Relaxed structures: amorphous SiO2/HfO2 with an oxide layer of 75% Be and 25% Tl

Each slab has the added oxide between SiO2 below and HfO2 above. Learned potentials melted, quenched and relaxed it. DFT then relaxed only its middle, for up to 12 steps.

A slab (Be6Hf24O103Si24Tl2), relaxed in r2SCAN:
159
Lattice="10.5 0 0 0 10.5 0 0 0 28" pbc="T T F"
O 8.064 9.692 5.248
O 6.904 7.275 5.49
O 8.141 2.042 5.69
O 1.685 6.778 5.759
O 9.667 7.594 5.764
O 1.143 9.414 5.753
O 4.306 6.373 5.886
Si 8.178 8.204 5.954
O 1.596 1.596 6.067
O 2.412 4.269 6.127
Si 8.206 0.493 6.243
Si 0.683 7.931 6.287
O 10.346 3.455 6.442
Si 2.838 5.842 6.413
Si 5.647 7.048 6.542
Si 0.858 0.258 6.635
Si 1.409 3.101 6.7
O 9.749 0.4 6.757
Si 8.802 3.103 6.766
O 8.108 4.556 6.941
O 6.993 0.261 7.338
O 5.395 8.51 7.271
O 7.948 8.412 7.574
O 6.148 6.028 7.69
O 0.767 7.976 7.918
O 2.857 6.079 8.007
Si 6.639 9.309 8.007
O 8.52 2.298 8.163
O 1.36 10.481 8.158
O 1.627 2.932 8.287
Si 7.375 5.182 8.258
O 8.325 6.215 9.037
Si 0.899 9.18 9.008
O 6.852 3.969 9.192
O 0.11 5.108 9.325
O 6.278 9.421 9.522
Si 8.026 2.728 9.643
Si 0.552 3.537 9.571
Si 2.896 6.809 9.57
O 2.236 8.336 9.706
Tl 4.422 2.644 9.86
O 10.338 9.832 9.986
O 9.606 2.953 10.126
Si 9.508 6.042 10.116
O 4.424 6.742 10.237
O 7.173 1.749 10.563
O 2.167 5.865 10.665
O 10.007 7.481 10.669
O 1.513 3.39 10.848
Si 6.649 9.21 11.053
Si 9.728 8.985 11.223
O 8.201 9.474 11.338
O 8.855 5.381 11.402
O 6.395 7.744 11.569
Si 2.209 4.614 11.699
Si 5.254 6.601 11.658
O 6.192 5.278 11.845
O 5.783 10.351 11.798
Be 6.772 1.136 11.937
O 3.69 4.002 11.98
Si 7.696 4.982 12.447
O 7.952 3.396 12.556
O 10.448 9.394 12.575
Be 4.569 0.011 12.749
O 4.161 1.45 12.996
O 4.413 6.965 12.995
Be 3.727 2.917 13.07
O 1.481 4.994 13.074
O 9.728 1.443 13.268
O 7.173 1.182 13.402
O 3.838 9.488 13.62
Si 10.452 0.06 13.737
Si 8.354 2.247 13.651
O 7.952 5.682 13.862
O 1.468 0.373 14.085
Si 3.85 7.947 14.192
O 2.931 3.042 14.39
O 2.425 7.24 14.595
Tl 7.342 9.071 14.569
Hf 3.115 1.04 14.822
Hf 2.171 4.897 14.941
O 9.724 9.913 15.018
O 8.462 3.024 15.062
O 4.122 5.131 15.371
Hf 8.563 4.938 15.61
O 4.652 8.105 15.617
O 0.747 3.975 16.028
O 9.841 6.421 15.977
Be 1.88 7.571 15.991
O 4.582 0.464 16.132
O 6.697 5.496 16.322
Be 10.452 9.481 16.265
Si 5.196 4.786 16.487
O 1.431 8.958 16.468
O 2.348 1.658 16.652
O 5.474 3.192 16.691
O 1.839 6.234 16.852
O 6.85 9.536 17.027
Hf 4.88 9.127 17.324
Hf 1.078 2.898 17.65
O 9.815 9.756 17.625
Hf 4.232 1.898 17.696
O 9.62 2.272 17.683
O 8.67 4.823 17.776
O 4.822 5.674 17.844
Hf 10.267 6.204 17.894
O 3.097 3.665 18.111
Be 9.848 0.777 18.276
O 3.389 7.907 18.282
Hf 6.99 6.013 18.43
O 8.643 7.329 18.441
Hf 1.848 9.456 18.445
O 3.616 10.444 18.358
Hf 7.644 2.473 18.535
Hf 2.898 5.886 18.534
Hf 8.012 9.279 18.552
O 5.966 1.306 18.725
O 0.833 4.653 18.841
O 0.863 0.795 18.902
O 6.151 7.907 18.889
O 6.494 4.16 19.048
O 0.864 7.653 18.965
O 8.492 0.708 19.101
O 2.127 2.537 20.58
O 7.383 2.533 20.588
O 2.132 6.032 20.58
O 7.383 6.027 20.585
O 2.127 9.53 20.579
O 7.377 9.536 20.587
O 4.853 2.533 20.773
O 10.103 2.537 20.784
O 4.855 6.033 20.781
O 10.104 6.036 20.777
O 4.851 9.536 20.782
O 10.097 9.533 20.771
Hf 0.713 0.783 21.06
Hf 5.968 0.785 21.071
Hf 0.718 4.287 21.065
Hf 5.97 4.282 21.068
Hf 0.717 7.787 21.062
Hf 5.965 7.784 21.068
Hf 3.379 2.532 22.164
Hf 8.631 2.534 22.175
Hf 3.379 6.032 22.168
Hf 8.633 6.033 22.17
Hf 3.377 9.533 22.166
Hf 8.631 9.532 22.169
O 2.08 0.783 22.532
O 7.333 0.787 22.547
O 2.082 4.288 22.543
O 7.334 4.283 22.546
O 2.084 7.785 22.537
O 7.336 7.783 22.538
O 4.522 0.787 22.592
O 9.775 0.779 22.588
O 4.524 4.279 22.587
O 9.777 4.288 22.593
O 4.525 7.782 22.592
O 9.778 7.786 22.59

A slab (Be6Hf24O103Si24Tl2), relaxed in r2SCAN:
159
Lattice="10.5 0 0 0 10.5 0 0 0 28" pbc="T T F"
O 3.106 8.949 5.246
O 0.48 10.253 5.275
O 5.95 8.423 5.397
O 4.925 0.256 5.726
O 8.492 9.428 5.834
Si 4.584 9.181 5.924
O 8.967 1.576 5.975
Si 1.683 9.349 5.969
O 7.892 6.78 6.072
Si 9.61 0.079 6.153
Si 7.364 8.308 6.241
O 0.907 7.991 6.362
O 6.48 2.259 6.49
O 8.209 4.13 6.665
O 10.202 5.732 6.785
Si 5.309 1.259 6.931
Si 8.014 2.541 6.897
Si 8.597 5.654 7.016
O 3.987 2.076 7.299
O 2.145 10.183 7.281
Si 0.682 6.831 7.441
O 4.511 8.769 7.518
O 10.131 0.107 7.711
O 2.105 6.207 7.812
O 7.072 8.589 7.825
O 5.833 0.377 8.193
Si 1.116 0.447 8.274
O 1.533 2.036 8.259
O 8.243 2.182 8.469
Si 3.064 2.583 8.497
Si 5.747 9.278 8.463
O 3.358 4.165 8.565
O 8.265 6.064 8.566
O 0.012 7.313 8.845
Si 2.675 5.5 9.132
O 0.972 10.24 9.72
O 3.503 2.025 9.915
Si 8.465 2.371 10.043
O 1.238 5.216 9.95
Si 8.236 5.321 10.04
O 6.083 9.024 10.036
O 9.004 3.885 10.121
O 3.467 6.504 10.163
Si 0.304 6.554 10.256
O 9.625 1.368 10.537
O 6.753 5.098 10.562
O 8.901 9.272 10.563
Si 10.161 10.35 10.704
O 7.156 2.08 10.949
O 9.367 6.205 10.905
Si 7.34 9.011 11.099
O 1.237 7.381 11.332
Si 3.79 2.179 11.492
Be 5.708 4.684 11.563
O 4.908 1.052 11.707
Si 2.882 7.045 11.658
O 4.428 3.681 11.869
O 7.21 7.635 11.943
Si 6.449 1.164 12.119
O 0.369 10.251 12.145
O 7.129 10.206 12.154
O 2.422 1.818 12.273
O 3.518 8.364 12.325
Tl 0.826 3.978 12.501
Be 1.351 0.808 12.73
O 2.912 5.793 12.65
O 5.678 5.547 12.884
O 8.552 3.611 13.105
Be 4.002 4.805 13.16
Si 6.755 6.745 13.226
Tl 0.093 8.26 13.528
O 6.561 1.795 13.586
Be 3.973 9.007 13.644
O 8.188 6.175 13.839
Be 7.382 2.958 13.852
O 4.665 10.381 14.066
O 0.983 0.866 14.22
Si 8.622 4.685 14.303
O 6.123 7.664 14.382
O 3.596 4.212 14.593
O 7.266 4.001 15.076
O 10.005 4.549 15.124
O 3.612 8.263 15.06
Be 4.975 7.606 15.298
Si 4.606 0.637 15.437
Si 1.535 1.006 15.648
O 3.017 0.33 15.94
O 4.827 2.108 16.136
O 1.571 2.482 16.358
Hf 3.363 3.816 16.388
O 5.265 10.245 16.735
O 0.802 0.163 16.831
O 8.67 2.581 16.918
O 1.676 4.996 16.95
O 5.197 7.642 16.861
Hf 10.306 3.922 17.042
O 5.08 4.78 16.994
O 8.557 7.8 16.97
O 1.454 8.014 16.967
Hf 3.309 8.797 17.008
Hf 6.956 3.81 17.088
O 8.53 5.082 17.097
O 8.48 10.264 17.066
Hf 6.876 8.906 17.389
Hf 10.183 8.964 17.435
Hf 4.963 1.116 18.43
Hf 8.598 1.221 18.407
O 6.651 2.217 18.379
O 3.323 2.29 18.389
Hf 1.588 1.247 18.529
Hf 5.023 6.196 18.492
Hf 1.617 6.344 18.47
Hf 8.559 6.414 18.545
O 3.363 7.487 18.54
O 10.453 2.342 18.58
O 3.258 10.211 18.727
O 6.784 7.501 18.8
O 10.309 7.526 18.828
O 6.798 4.96 18.921
O 10.344 5.02 18.861
O 6.681 10.212 18.937
O 3.309 5.07 18.995
O 10.273 10.269 18.995
O 1.539 0.892 20.579
O 5.04 0.892 20.583
O 8.54 0.893 20.582
O 1.541 6.144 20.588
O 5.04 6.14 20.585
O 8.544 6.144 20.585
O 1.544 3.617 20.778
O 5.042 3.613 20.779
O 8.543 3.617 20.782
O 1.543 8.865 20.781
O 5.043 8.863 20.777
O 8.542 8.865 20.779
Hf 3.293 4.73 21.068
Hf 6.793 4.729 21.067
Hf 10.293 4.732 21.07
Hf 3.294 9.978 21.063
Hf 6.794 9.98 21.066
Hf 10.292 9.98 21.064
Hf 1.543 2.142 22.165
Hf 5.042 2.141 22.169
Hf 8.543 2.142 22.168
Hf 1.541 7.394 22.173
Hf 5.042 7.393 22.169
Hf 8.542 7.393 22.17
O 3.292 0.846 22.533
O 6.793 0.846 22.54
O 10.292 0.847 22.535
O 3.294 6.097 22.541
O 6.793 6.097 22.539
O 10.291 6.098 22.544
O 3.292 3.288 22.593
O 6.791 3.287 22.594
O 10.295 3.287 22.592
O 3.293 8.539 22.593
O 6.791 8.538 22.593
O 10.292 8.54 22.592

A slab (Be6Hf24O103Si24Tl2), relaxed in r2SCAN:
159
Lattice="10.5 0 0 0 10.5 0 0 0 28" pbc="T T F"
O 5.563 3.87 5.273
O 8.309 4.967 5.287
O 2.836 3.386 5.507
O 0.028 6.51 5.546
O 0.514 9.245 5.662
O 0.252 3.848 5.77
O 1.137 1.319 5.965
Si 7.028 4.199 5.975
Si 9.777 5.136 6.009
Si 4.324 3.213 6.149
O 6.629 0.207 6.167
O 9.182 0.542 6.186
O 7.637 2.713 6.183
Si 1.472 2.885 6.243
O 4.456 1.588 6.278
O 4.326 9.26 6.326
Si 0.607 7.782 6.376
Si 0.201 0.11 6.497
Si 5.103 0.162 6.719
Si 7.81 1.194 6.683
O 2.194 7.564 6.695
O 6.644 5.121 7.27
Si 3.623 8.075 7.265
O 4.559 6.758 7.479
O 4.365 4.037 7.571
O 9.522 5.233 7.596
O 10.154 7.907 7.7
O 1.792 2.909 7.835
Si 5.218 5.362 8.038
O 0.399 10.289 8.119
O 5.194 0.178 8.327
O 7.838 1.337 8.284
O 3.38 8.829 8.691
Si 10.381 8.952 8.932
Si 9.455 4.838 9.145
O 8.2 3.834 9.335
Si 1.274 2.787 9.369
Si 4.339 9.91 9.512
Si 7.663 2.318 9.551
O 0.289 4.043 9.602
O 5.358 5.498 9.622
O 9.217 9.734 9.738
O 0.477 1.471 9.897
O 0.714 8.085 10.026
O 9.384 6.142 10.111
O 6.216 2.408 10.234
O 2.561 2.866 10.334
O 3.357 0.379 10.391
Si 9.774 0.572 10.551
O 5.365 9.265 10.578
O 8.559 1.615 10.679
Si 10.478 6.982 11.005
Si 5.138 5.593 11.232
Si 3.138 1.703 11.312
O 3.573 5.37 11.553
O 1.043 5.927 11.569
Si 5.949 2.775 11.821
O 5.645 6.999 11.823
O 5.987 4.399 11.925
O 10.095 0.02 11.991
O 4.456 2.228 12.043
Si 5.87 8.63 12.008
O 9.784 7.86 12.171
O 7.496 8.745 12.215
Be 9.168 9.344 12.396
Tl 9.759 3.208 12.464
Si 2.271 5.453 12.511
O 2.136 1.481 12.599
O 6.939 2.126 12.884
O 1.939 3.994 13.168
O 9.102 5.485 13.325
O 5.091 9.18 13.303
Tl 1.928 9.272 13.331
O 2.471 6.54 13.667
Hf 8.329 7.369 13.66
Si 2.084 2.524 13.888
O 9.111 9.383 14.022
Be 7.279 1.929 14.333
O 6.912 6.056 14.473
Be 3.535 6.349 14.685
O 0.764 2.231 14.808
O 3.38 2.401 14.834
Be 5.373 8.866 14.84
Hf 8.534 4.96 15.119
O 6.989 8.527 15.071
O 7.61 3.171 15.226
Si 8.082 9.733 15.216
O 7.398 0.681 15.267
O 4.093 5.093 15.341
O 9.611 7.056 15.339
O 4.417 7.518 15.259
Hf 5.767 6.097 16.159
O 1.732 9.073 16.163
O 4.963 9.612 16.361
Hf 3.885 3.395 16.461
O 9.744 4.298 16.566
O 9.015 9.447 16.565
Hf 0.387 2.497 16.785
O 1.945 3.872 16.817
Hf 0.159 8.002 16.771
O 5.722 4.214 16.888
O 7.7 5.926 16.913
Hf 3.429 8.317 16.941
O 2.044 6.791 17.079
O 5.036 1.809 17.223
Hf 7.013 2.632 17.201
O 9.07 1.737 17.303
O 1.38 1.221 17.844
O 4.785 6.742 17.874
Hf 5.395 10.461 18.14
Hf 8.696 0 18.286
Hf 1.682 5.242 18.252
Hf 8.956 5.179 18.253
O 10.388 6.609 18.271
O 7.025 1.154 18.543
O 7.432 3.867 18.734
O 3.613 4.459 18.678
O 7.061 9.246 18.652
O 3.629 9.395 18.666
O 0.136 9.481 18.661
Be 1.352 0.06 18.775
O 0.142 3.94 18.775
Be 4.759 5.536 18.842
O 1.827 10.496 20.345
O 5.332 10.494 20.344
O 8.83 10.498 20.345
O 1.836 5.246 20.358
O 5.335 5.245 20.358
O 8.837 5.251 20.364
O 1.831 2.72 20.549
O 5.334 2.719 20.547
O 1.835 7.967 20.542
O 5.333 7.964 20.542
O 8.833 2.723 20.553
O 8.834 7.969 20.55
Hf 0.084 3.837 20.846
Hf 3.583 3.834 20.838
Hf 7.083 3.837 20.843
Hf 0.085 9.085 20.826
Hf 3.584 9.083 20.824
Hf 7.083 9.082 20.828
Hf 1.83 1.244 21.933
Hf 5.332 1.244 21.931
Hf 8.83 1.245 21.934
Hf 1.837 6.5 21.94
Hf 5.334 6.498 21.941
Hf 8.836 6.502 21.946
O 0.091 5.204 22.321
O 3.587 5.203 22.313
O 7.084 5.203 22.318
O 0.079 10.45 22.301
O 7.08 10.45 22.301
O 3.582 10.451 22.296
O 0.081 2.391 22.367
O 3.581 2.392 22.362
O 7.08 2.392 22.366
O 0.088 7.647 22.36
O 3.585 7.648 22.361
O 7.082 7.646 22.362

A slab (Be6Hf24O103Si24Tl2), relaxed in r2SCAN:
159
Lattice="10.5 0 0 0 10.5 0 0 0 28" pbc="T T F"
O 8.124 0.929 5.227
O 9.106 3.44 5.427
O 7.974 6.078 5.371
O 7.489 8.835 5.444
O 5.513 0.102 5.54
O 0.269 1.223 5.499
Si 9.298 1.867 5.865
Si 7.098 10.354 5.888
O 2.879 0.58 6.039
O 4.642 2.486 6.132
Si 8.251 4.642 6.149
Si 7.268 7.373 6.124
O 5.643 7.14 6.164
O 6.774 4.021 6.349
O 1.047 9.253 6.303
Si 1.318 0.357 6.419
Si 4.408 0.924 6.423
O 4.247 4.987 6.386
O 2.831 7.26 6.483
Si 5.257 3.793 6.818
Si 4.265 6.544 6.806
Si 1.547 7.996 7.21
O 7.22 0.104 7.5
O 9.171 1.807 7.485
O 9.016 5.047 7.539
O 0.276 7.023 7.492
O 8.074 7.434 7.558
O 4.71 0.629 8.013
O 1.049 0.831 7.956
Si 9.333 6.546 8.112
O 5.75 8.758 8.317
O 5.366 3.629 8.431
O 4.401 6.579 8.428
Si 10.263 1.562 8.637
O 2.059 8.61 8.617
Si 6.03 10.327 8.554
O 2.837 3.448 8.99
O 0.239 3.003 9.179
Si 5.056 7.698 9.419
Si 4.314 3.715 9.586
O 9.448 6.779 9.688
O 9.706 0.648 9.836
O 6.434 0.052 10.056
Si 1.483 3.469 10.085
Si 2.321 8.709 10.187
O 3.872 8.323 10.324
O 7.067 2.568 10.631
O 5.943 6.958 10.584
O 2.171 10.201 10.742
O 1.16 4.811 10.854
O 1.238 7.718 10.897
O 4.949 3.991 10.96
Si 10.119 7.512 10.962
O 1.9 2.28 11.09
Si 6.79 1.129 11.211
O 9.468 8.954 11.233
Si 9.547 0.064 11.334
Be 6.551 3.699 11.498
Si 1.843 0.855 11.823
O 8.131 0.534 11.957
O 5.505 1.097 12.173
Be 0.586 5.369 12.175
O 9.812 6.489 12.194
Si 5.776 6.988 12.234
O 0.294 0.54 12.285
O 7.496 4.128 12.677
O 5.254 5.606 12.924
O 7.259 7.387 12.917
O 5.027 8.242 12.879
O 2.942 0.916 12.992
Be 8.54 6.552 13.168
Si 4.451 1.47 13.35
O 4.439 3.084 13.462
O 1.047 5.194 13.558
Be 6.208 8.388 13.834
Si 4.887 4.511 14.095
Si 7.83 4.264 14.252
O 8.467 5.783 14.519
O 4.965 0.787 14.668
Tl 8.062 0.811 14.812
O 8.928 3.319 14.986
O 6.299 4.175 14.97
O 3.667 5.043 14.973
O 6.191 8.957 15.206
Hf 1.749 5.563 15.25
Tl 10.345 8.814 15.522
Be 5.192 10.094 15.498
O 2.052 7.462 15.781
Be 8.764 6.042 16.115
O 1.551 3.881 16.459
O 10.399 5.704 16.554
Hf 9.832 3.535 16.943
O 8.102 7.271 16.874
O 4.6 9.937 16.928
O 8.049 4.809 17.044
O 1.412 9.815 16.974
O 7.846 10.068 16.996
O 4.769 2.166 17.084
O 4.736 7.42 17.128
Hf 2.987 8.532 17.24
Hf 6.547 8.502 17.278
O 8.21 2.29 17.39
O 4.706 4.631 17.357
Hf 3.126 3.32 17.543
Hf 6.423 3.349 17.557
O 0.257 1.927 17.668
O 2.631 7.009 18.537
Hf 1.134 0.45 18.581
Hf 8.059 0.631 18.614
Hf 4.656 0.681 18.6
O 2.849 1.734 18.712
Hf 0.849 5.961 18.672
Hf 4.619 6.09 18.657
Hf 8.14 6.077 18.69
O 9.933 4.434 18.944
O 6.443 7.129 18.901
O 6.334 1.852 18.966
O 9.881 7.108 18.999
O 6.344 9.793 19.034
O 2.787 4.544 19.087
O 6.483 4.589 19.138
O 2.993 9.706 19.059
O 9.829 10.152 19.112
O 1.121 0.447 20.75
O 4.621 0.454 20.747
O 8.121 0.454 20.749
O 1.125 5.697 20.754
O 4.621 5.705 20.751
O 8.12 5.706 20.754
O 1.123 3.171 20.944
O 4.622 3.179 20.947
O 8.125 3.18 20.942
O 1.121 8.421 20.935
O 4.622 8.427 20.949
O 8.121 8.428 20.947
Hf 2.872 4.292 21.236
Hf 6.373 4.296 21.232
Hf 9.875 4.294 21.235
Hf 2.87 9.541 21.228
Hf 6.371 9.544 21.234
Hf 9.872 9.543 21.229
Hf 1.121 1.703 22.335
Hf 4.62 1.706 22.332
Hf 8.122 1.71 22.331
Hf 1.122 6.958 22.333
Hf 4.621 6.956 22.338
Hf 8.121 6.959 22.338
O 2.87 0.411 22.7
O 6.368 0.416 22.703
O 9.87 0.413 22.702
O 2.874 5.663 22.708
O 6.37 5.665 22.706
O 9.872 5.665 22.707
O 2.869 2.853 22.764
O 6.374 2.856 22.757
O 9.872 2.855 22.761
O 2.866 8.105 22.759
O 6.372 8.107 22.766
O 9.875 8.108 22.758

A slab (Be6Hf24O103Si24Tl2), relaxed in r2SCAN:
159
Lattice="10.5 0 0 0 10.5 0 0 0 28" pbc="T T F"
O 4.651 5.591 5.324
O 7.371 4.934 5.352
O 6.246 7.569 5.538
O 1.428 1.684 5.599
O 9.384 2.866 5.593
O 2.756 3.813 5.56
Si 6.162 5.963 5.841
O 9.777 0.232 5.863
O 4.251 1.66 6.026
Si 3.29 5.213 6.142
Si 10.389 1.69 6.167
Si 2.782 2.344 6.248
O 6.855 2.518 6.203
Si 8.045 3.649 6.18
O 2.093 6.323 6.154
O 6.211 10.37 6.164
O 8.3 8.687 6.312
O 0.492 8.458 6.502
Si 6.706 8.83 6.484
Si 5.757 1.38 6.639
Si 9.676 9.382 6.747
Si 1.117 7.121 7.193
O 6.214 5.723 7.446
O 8.59 4.231 7.62
O 3.717 4.89 7.672
O 10.267 6.33 7.679
O 10.495 1.789 7.799
O 2.528 2.356 7.866
O 6.161 8.542 7.981
O 5.701 1.542 8.252
O 9.468 9.701 8.318
Si 9.78 4.975 8.445
O 0.676 4.146 8.484
Si 5.046 5.304 8.478
O 2.06 7.514 8.464
Si 1.121 2.605 8.64
O 3.878 9.184 8.998
Si 5.21 8.255 9.231
O 4.808 6.659 9.347
O 5.429 3.998 9.355
Si 2.438 8.668 9.534
Si 5.307 2.369 9.623
O 1.197 9.706 9.622
Si 10.063 9.757 9.812
O 9.341 5.253 9.963
O 3.87 1.973 10.204
O 1.346 2.168 10.167
O 9.706 0.721 10.417
O 5.952 8.661 10.584
O 6.437 2.107 10.812
O 9.462 8.681 10.86
O 2.739 8.203 11.066
Si 0.113 1.722 11.262
Si 9.235 4.602 11.441
Si 2.82 1.701 11.493
O 9.771 3.07 11.458
O 7.611 4.389 11.664
O 3.342 0.185 11.815
Si 6.799 2.959 12.132
Be 6.319 5.224 12.238
Si 6.058 8.219 12.15
O 1.265 1.372 12.302
Tl 2.283 5.698 12.262
O 6.095 6.637 12.32
Si 3.175 9.171 12.346
O 3.104 3.02 12.384
Si 9.081 8.91 12.481
O 9.899 5.433 12.585
O 5.578 3.919 12.664
O 7.466 8.854 12.651
O 4.668 8.746 12.852
O 9.851 10.209 13.026
O 7.623 2.322 13.348
O 2.035 8.906 13.447
O 9.892 7.86 13.459
Be 9.982 6.355 13.845
Be 0.388 9.296 13.855
O 5.179 1.444 14.109
Hf 4.029 3.314 14.152
Tl 0.357 2.89 14.441
O 3.172 5.032 14.577
O 2.713 2.273 15.129
Be 2.231 8.925 15.122
Si 4.814 0.253 15.191
Hf 6.956 2.224 15.242
O 10.287 5.7 15.173
O 6.049 9.731 15.24
O 3.27 10.275 15.346
O 0.74 9.623 15.357
O 5.7 3.767 15.47
Be 2.274 0.966 15.74
O 2.407 7.561 15.824
O 8.198 3.635 16.374
Hf 2.817 5.818 16.389
O 8.008 1.073 16.538
O 5.284 1.204 16.523
O 4.836 6.127 16.75
O 1.185 1.223 16.854
Hf 9.844 4.917 16.921
O 8.117 6.199 16.89
O 8.603 9.106 16.946
O 1.345 4.457 17.012
Hf 6.5 4.942 17.07
Hf 10.388 10.012 17.141
Hf 6.623 9.906 17.212
O 4.708 9.22 17.544
O 3.462 3.528 17.977
Hf 1.581 2.661 18.224
O 6.476 3.283 18.233
O 0.323 8.417 18.186
Hf 4.723 2.072 18.329
Hf 8.322 2.179 18.25
O 10.029 3.253 18.252
Hf 4.855 7.475 18.314
Hf 8.625 7.559 18.271
O 2.803 6.721 18.536
O 6.785 8.353 18.495
O 9.759 0.687 18.72
O 10.015 6.041 18.695
O 6.577 0.781 18.776
O 3.01 1.104 18.788
O 6.35 5.94 18.814
Be 1.375 7.422 18.822
O 1.269 2.064 20.398
O 4.764 2.062 20.392
O 8.273 2.065 20.39
O 1.27 7.312 20.394
O 4.767 7.313 20.394
O 8.27 7.316 20.391
O 1.268 4.79 20.587
O 4.765 4.792 20.583
O 8.266 4.794 20.584
O 1.27 10.039 20.585
O 4.766 10.041 20.59
O 8.269 10.045 20.586
Hf 3.017 0.66 20.883
Hf 6.517 0.659 20.877
Hf 10.02 0.661 20.878
Hf 3.016 5.911 20.879
Hf 6.516 5.911 20.877
Hf 10.017 5.91 20.877
Hf 1.267 3.326 21.979
Hf 4.765 3.325 21.973
Hf 8.267 3.324 21.972
Hf 1.268 8.575 21.977
Hf 4.767 8.574 21.978
Hf 8.268 8.577 21.974
O 6.518 2.035 22.343
O 10.017 2.036 22.349
O 3.017 7.286 22.349
O 6.519 7.286 22.346
O 10.018 7.287 22.346
O 3.018 2.037 22.352
O 3.017 4.478 22.405
O 6.514 4.475 22.399
O 10.015 4.477 22.403
O 3.016 9.727 22.41
O 6.518 9.727 22.402
O 10.018 9.729 22.403

A slab (Be6Hf24O103Si24Tl2), relaxed in r2SCAN:
159
Lattice="10.5 0 0 0 10.5 0 0 0 28" pbc="T T F"
O 0.847 8.879 5.14
O 0.932 1.259 5.356
O 0.265 6.257 5.467
O 2.784 7.264 5.482
Si 1.23 7.497 5.91
Si 0.783 10.255 5.991
O 1.045 3.868 6.061
O 8.918 4.305 6.129
O 5.348 8.243 6.092
O 4.71 5.647 6.22
Si 4.135 7.156 6.339
Si 10.377 4.962 6.374
Si 1.398 2.364 6.485
O 9.794 10.191 6.588
O 8.168 1.87 6.711
O 2.973 2.084 6.786
O 4.761 0.127 6.877
O 6.418 3.913 6.907
O 2.071 10.156 7.01
Si 7.937 3.423 7.084
O 7.31 9.97 7.092
Si 5.804 9.42 7.16
Si 8.584 0.428 7.335
Si 3.33 0.616 7.416
Si 5.347 4.935 7.536
O 1.03 7.616 7.54
O 0.608 2.029 7.866
O 10.328 5.417 7.936
O 3.703 7.353 7.898
O 4.253 4.157 8.445
O 5.888 6.121 8.558
O 8.192 3.64 8.658
Si 0.256 6.779 8.705
O 5.713 8.797 8.664
O 9.165 0.664 8.856
O 3.46 0.611 9.023
Si 4.938 7.411 8.955
Si 10.444 1.628 9.293
O 9.422 7.346 9.393
O 2.518 2.656 9.941
O 1.32 6.613 9.915
Si 3.68 3.732 9.961
Be 6.802 9.102 9.989
O 6.812 0.074 10.149
O 0.908 0.75 10.211
O 10.048 2.948 10.18
Si 8.582 3.64 10.188
Si 2.535 0.861 10.344
O 4.376 7.569 10.434
O 7.231 7.778 10.588
O 8.441 5.179 10.71
Si 8.543 6.86 10.697
O 2.54 9.579 10.703
O 3.225 5.108 10.768
O 7.622 2.617 10.987
O 4.802 3.21 11.071
Si 2.012 6.04 11.235
Si 7.242 1.069 11.32
Si 3.489 8.553 11.381
O 3.339 1.115 11.753
O 9.296 7.061 12.119
O 8.441 0.371 12.18
Si 4.565 2.035 12.201
O 0.973 5.311 12.206
O 2.615 7.343 12.219
O 5.968 1.224 12.328
O 4.553 9.196 12.411
Be 10.086 5.876 12.671
Tl 4.886 5.011 13.43
O 4.227 2.525 13.715
O 6.748 8.823 13.845
Hf 8.479 9.895 13.842
O 1.222 2.538 13.895
Be 2.556 7.219 13.94
Si 5.21 9.27 13.858
O 9.877 5.2 14.037
Hf 1.149 4.465 14.381
O 2.658 5.765 14.368
O 2.549 0.311 14.556
O 10.23 0.386 14.561
Tl 7.827 6.282 14.619
O 5.151 0.153 14.718
Si 1.162 1.166 14.686
O 4.097 8.313 14.716
O 9.424 8.355 14.744
Be 3.991 1.338 14.772
O 1.605 8.217 14.853
Be 2.691 9.393 15.26
O 7.867 0.475 15.43
Si 0.193 8.102 15.695
O 1.022 1.349 16.342
O 4.238 1.742 16.31
O 1.216 4.016 16.305
O 10.415 6.675 16.427
O 5.548 6.201 16.49
Hf 6.129 0.687 16.565
Hf 9.528 0.583 16.716
Hf 4.477 7.895 16.746
O 3.001 9.433 16.841
O 0.223 9.31 16.856
O 6.464 2.684 17.048
O 6.07 9.204 17.003
O 9.459 2.558 17.341
O 3.009 6.909 17.589
Hf 1.034 2.8 17.803
O 7.891 0.635 17.953
Hf 4.27 2.485 18.143
Hf 9.518 6.26 18.144
O 7.876 7.414 18.138
O 8.074 4.74 18.152
Hf 6.363 5.812 18.189
Be 6.731 8.468 18.178
Hf 1.735 9.991 18.295
O 2.556 1.296 18.433
Hf 7.824 2.614 18.438
O 2.745 3.925 18.421
O 0.142 0.677 18.708
O 5.382 0.961 18.758
O 0.278 4.614 18.789
Hf 2.152 5.748 18.768
O 5.459 7.639 18.767
O 5.373 4.211 18.852
O 0.508 7.463 18.884
O 3.901 2.527 20.419
O 9.148 2.525 20.415
O 3.896 6.019 20.421
O 9.145 6.019 20.422
O 3.899 9.518 20.422
O 9.148 9.516 20.42
O 1.174 2.522 20.615
O 6.425 2.52 20.61
O 1.171 6.021 20.624
O 6.423 6.019 20.618
O 1.173 9.518 20.618
O 6.423 9.519 20.615
Hf 0.062 0.77 20.902
Hf 5.311 0.77 20.904
Hf 0.058 4.27 20.907
Hf 5.308 4.269 20.903
Hf 0.059 7.77 20.911
Hf 5.308 7.768 20.905
Hf 2.646 2.521 22.002
Hf 7.896 2.521 21.999
Hf 2.645 6.019 22.007
Hf 7.894 6.018 22.005
Hf 2.644 9.518 22.006
Hf 7.894 9.518 22.003
O 1.499 0.771 22.429
O 3.939 0.772 22.374
O 6.748 0.772 22.428
O 9.187 0.772 22.369
O 1.496 4.268 22.434
O 3.937 4.269 22.377
O 6.746 4.269 22.428
O 9.187 4.269 22.379
O 1.496 7.772 22.438
O 3.936 7.769 22.375
O 6.746 7.77 22.431
O 9.186 7.77 22.381
